Relaxed surfaces of Ba2GeO4 (Pna21)

Miller indices refer to the conventional cell with roughly a = 15.3 Å, b = 6.0 Å, c = 10.5 Å. A slab's termination, or an adsorbate's site, needn't be the most stable one. Unless it was free, the lattice is the bulk crystal's, which may come from another functional.

A (001) slab with NH3 added as an adsorbate (16 Ba, 8 Ge, 3 H, 1 N and 32 O atoms), relaxed in r2SCAN with the first 18 atoms held:
60
Lattice="6.0166 0 0 0 15.1849 0 0 0 25.1519" pbc="T T F"
Ba 1.733 5.504 6.811
Ba 1.279 13.097 6.811
O 0.065 3.67 6.985
O 2.944 11.257 6.985
O 3.135 3.381 7.331
O 5.891 10.977 7.332
O 1.364 0.409 7.936
Ge 4.647 4.104 7.851
O 1.644 8.002 7.936
Ge 4.377 11.696 7.851
O 4.661 13.445 7.948
Ba 4.613 0.886 8.012
O 4.358 5.852 7.951
Ba 4.412 8.479 8.013
O 4.879 3.24 9.427
O 4.146 10.832 9.427
O 1.247 5.633 9.45
O 1.761 13.225 9.45
Ba 1.58 3.035 9.463
Ba 1.417 10.629 9.472
Ge 1.453 7.365 9.554
Ge 1.562 14.956 9.554
O 3.02 0.521 10.221
O 6.013 8.118 10.218
O 0.144 0.259 10.473
O 2.877 7.844 10.465
Ba 4.628 5.731 10.778
Ba 4.421 13.315 10.788
Ba 4.629 1.944 11.885
Ba 4.393 9.539 11.885
O 0.092 11.709 12.213
O 2.972 4.155 12.307
O 0.104 4.254 12.494
O 2.935 11.891 12.546
Ba 1.556 6.809 13.142
O 4.703 7.17 13.089
O 1.629 9.369 13.135
Ge 1.466 11.114 13.148
Ba 1.497 14.402 13.144
O 4.386 14.791 13.122
O 1.469 1.771 13.151
Ge 1.561 3.524 13.172
Ba 4.46 4.657 14.685
Ge 4.65 7.87 14.744
Ge 4.47 0.29 14.777
O 1.709 4.062 14.843
O 4.42 9.619 14.797
O 1.225 11.647 14.813
Ba 4.6 12.215 14.753
O 4.638 2.048 14.864
O 3.206 7.105 15.387
O 0.142 7.339 15.437
O 5.933 14.734 15.401
O 2.978 14.918 15.503
Ba 1.355 1.661 15.864
Ba 1.783 9.226 15.864
H 1.972 12.293 16.517
H 2.932 13.504 16.895
N 2.779 12.51 17.111
H 2.494 12.455 18.082

A (001) slab with NH3 added as an adsorbate (16 Ba, 8 Ge, 3 H, 1 N and 32 O atoms), relaxed in r2SCAN with the first 14 atoms held:
60
Lattice="6.0166 0 0 0 15.1849 0 0 0 25.1519" pbc="T T F"
Ba 1.713 1.719 6.811
Ba 1.293 9.312 6.811
O 5.917 7.184 7.174
O 2.941 7.417 7.154
O 3.106 14.778 7.176
O 0.066 15.007 7.153
Ge 4.561 0.297 7.851
O 4.356 2.056 7.882
Ge 4.464 7.889 7.851
O 4.671 9.648 7.883
O 1.884 4.218 7.961
Ba 4.563 4.685 7.965
O 1.125 11.81 7.961
Ba 4.463 12.278 7.964
Ba 1.508 6.813 9.446
Ba 1.462 14.403 9.449
O 1.376 1.8 9.465
O 4.402 7.133 9.49
O 1.583 9.388 9.472
O 4.616 14.722 9.487
Ge 1.589 3.544 9.56
Ge 1.451 11.138 9.559
O 0.096 4.308 10.131
O 2.97 11.848 10.131
O 2.959 4.029 10.543
O 0.127 11.692 10.568
Ba 4.696 1.941 10.791
Ba 4.497 9.525 10.81
Ba 4.519 5.753 11.898
Ba 4.493 13.343 11.894
O 0.195 0.306 12.318
O 0.152 7.949 12.308
O 3.066 0.5 12.514
O 3.013 8.099 12.535
O 4.899 3.38 13.096
O 1.715 5.584 13.136
O 4.406 10.994 13.139
Ba 1.706 3.021 13.17
Ge 1.559 7.328 13.177
Ba 1.562 10.615 13.163
O 1.772 13.171 13.186
Ge 1.616 14.921 13.192
Ba 4.704 0.866 14.697
Ge 4.794 4.081 14.75
O 4.522 5.823 14.783
Ba 4.701 8.424 14.766
Ge 4.527 11.685 14.788
O 1.439 0.288 14.857
O 1.363 7.845 14.854
O 4.728 13.44 14.862
O 3.35 3.296 15.37
O 6.004 10.943 15.384
O 0.274 3.574 15.48
O 3.056 11.139 15.557
Ba 1.934 5.435 15.884
Ba 1.408 13.051 15.886
H 2.094 8.484 16.555
H 3.037 9.715 16.904
N 2.898 8.724 17.144
H 2.616 8.687 18.116

A (001) slab (16 Ba, 8 Ge and 32 O atoms), relaxed in r2SCAN with the first 18 atoms held:
56
Lattice="6.0166 0 0 0 15.1849 0 0 0 25.1519" pbc="T T F"
Ba 1.733 5.504 6.811
Ba 1.279 13.097 6.811
O 0.065 3.67 6.985
O 2.944 11.257 6.985
O 3.135 3.381 7.331
O 5.891 10.977 7.332
O 1.364 0.409 7.936
Ge 4.647 4.104 7.851
O 1.644 8.002 7.936
Ge 4.377 11.696 7.851
O 4.661 13.445 7.948
Ba 4.613 0.886 8.012
O 4.358 5.852 7.951
Ba 4.412 8.479 8.013
O 4.879 3.24 9.427
O 4.146 10.832 9.427
O 1.247 5.633 9.45
O 1.761 13.225 9.45
Ba 1.58 3.032 9.465
Ba 1.428 10.624 9.465
Ge 1.449 7.364 9.553
Ge 1.558 14.957 9.553
O 3.015 0.523 10.219
O 6.008 8.115 10.219
O 0.134 0.261 10.458
O 2.873 7.855 10.459
Ba 4.607 5.731 10.786
Ba 4.414 13.323 10.785
Ba 4.631 1.952 11.886
Ba 4.393 9.544 11.887
O 2.95 4.156 12.312
O 0.053 11.75 12.316
O 0.087 4.28 12.525
O 2.917 11.87 12.524
O 1.425 1.771 13.128
Ba 1.52 6.805 13.135
O 4.631 7.195 13.088
O 1.574 9.365 13.133
Ba 1.48 14.397 13.135
O 4.394 14.789 13.087
Ge 1.543 3.521 13.184
Ge 1.462 11.115 13.187
Ba 4.433 4.649 14.707
Ba 4.586 12.242 14.708
Ge 4.444 0.279 14.751
Ge 4.577 7.871 14.753
O 4.601 2.037 14.855
O 1.713 4.027 14.862
O 4.411 9.628 14.855
O 1.296 11.625 14.863
O 3.121 7.12 15.381
O 0.055 7.281 15.435
O 5.9 14.716 15.38
O 2.951 14.871 15.435
Ba 1.357 1.606 15.863
Ba 1.653 9.201 15.863
